Relaxed structures from a DFT study of gaseous PH2(OtBu); name: (tert-butoxy)phosphine

They can include metastable forms and fragments. An ion may have rearranged or come apart. Learned potentials proposed many of the starting structures.

The neutral form of PH2(OtBu) (4 C, 11 H, 1 O and 1 P atoms, singlet), relaxed in ωB97X-D3(BJ):
17
pbc="F F F"
P -1.506 -1.081 1.81
H -0.301 -0.9 2.554
H -1.919 0.261 2.062
C -0.088 -0.311 -1.789
C 0.011 -0.096 -0.28
C 1.393 -0.497 0.233
C -0.317 1.352 0.079
O -0.983 -1.004 0.268
H 0.653 0.307 -2.319
H 0.096 -1.368 -2.033
H -1.093 -0.043 -2.147
H 1.598 -1.551 -0.009
H 1.471 -0.366 1.323
H 2.168 0.128 -0.236
H 0.371 2.029 -0.451
H -1.347 1.601 -0.22
H -0.207 1.54 1.157

The cation of PH2(OtBu) (4 C, 11 H, 1 O and 1 P atoms, charge +1, doublet), relaxed in ωB97X-D3(BJ):
17
pbc="F F F"
P -1.793 -1.256 1.124
H -1.834 -2.497 1.785
H -2.076 -0.232 2.054
C -0.008 -0.189 -1.679
C 0.262 0.057 -0.205
C 1.727 -0.071 0.168
C -0.384 1.323 0.324
O -0.385 -1.148 0.512
H 0.487 0.601 -2.263
H 0.398 -1.159 -1.997
H -1.085 -0.152 -1.904
H 2.132 -1.041 -0.156
H 1.876 0.042 1.252
H 2.288 0.726 -0.342
H 0.094 2.187 -0.16
H -1.458 1.376 0.076
H -0.24 1.436 1.41

The neutral form of PH(OtBu) (4 C, 10 H, 1 O and 1 P atoms, doublet), relaxed in ωB97X-D3(BJ):
16
pbc="F F F"
P -2.314 -1.169 0.157
H -2.464 -2.582 0.234
C 1.558 -0.517 -0.032
C 0.112 -0.027 -0.003
C -0.239 0.711 -1.296
C -0.143 0.847 1.225
O -0.68 -1.243 0.092
H 1.787 -1.081 0.885
H 1.719 -1.178 -0.896
H 2.251 0.335 -0.104
H -0.102 0.047 -2.163
H 0.412 1.59 -1.42
H -1.284 1.057 -1.285
H -1.187 1.196 1.256
H 0.513 1.731 1.204
H 0.061 0.28 2.146

The cation of PH(OtBu) (4 C, 10 H, 1 O and 1 P atoms, charge +1, singlet), relaxed in ωB97X-D3(BJ):
16
pbc="F F F"
P -1.943 -1.498 0.866
H -2.389 -2.68 0.197
C 1.487 -0.573 -0.035
C 0.113 0.07 -0.067
C -0.178 0.812 -1.359
C -0.216 0.866 1.179
O -0.845 -1.153 -0.142
H 1.636 -1.161 0.883
H 1.643 -1.218 -0.912
H 2.243 0.226 -0.055
H -0.018 0.165 -2.232
H 0.514 1.665 -1.43
H -1.206 1.205 -1.376
H -1.243 1.265 1.16
H 0.467 1.727 1.223
H -0.063 0.281 2.1

The anion of PH(OtBu) (4 C, 10 H, 1 O and 1 P atoms, charge -1, singlet), relaxed in ωB97X-D3(BJ):
16
pbc="F F F"
P 0.197 -2.15 1.668
H 1.498 -2.515 1.165
C 1.335 0.243 -0.196
C -0.168 -0.046 -0.09
C -0.843 0.191 -1.447
C -0.804 0.857 0.976
O -0.403 -1.417 0.207
H 1.815 0.014 0.768
H 1.788 -0.403 -0.966
H 1.521 1.299 -0.46
H -0.393 -0.467 -2.209
H -0.736 1.241 -1.774
H -1.915 -0.053 -1.377
H -1.892 0.679 1.017
H -0.625 1.925 0.759
H -0.376 0.602 1.958
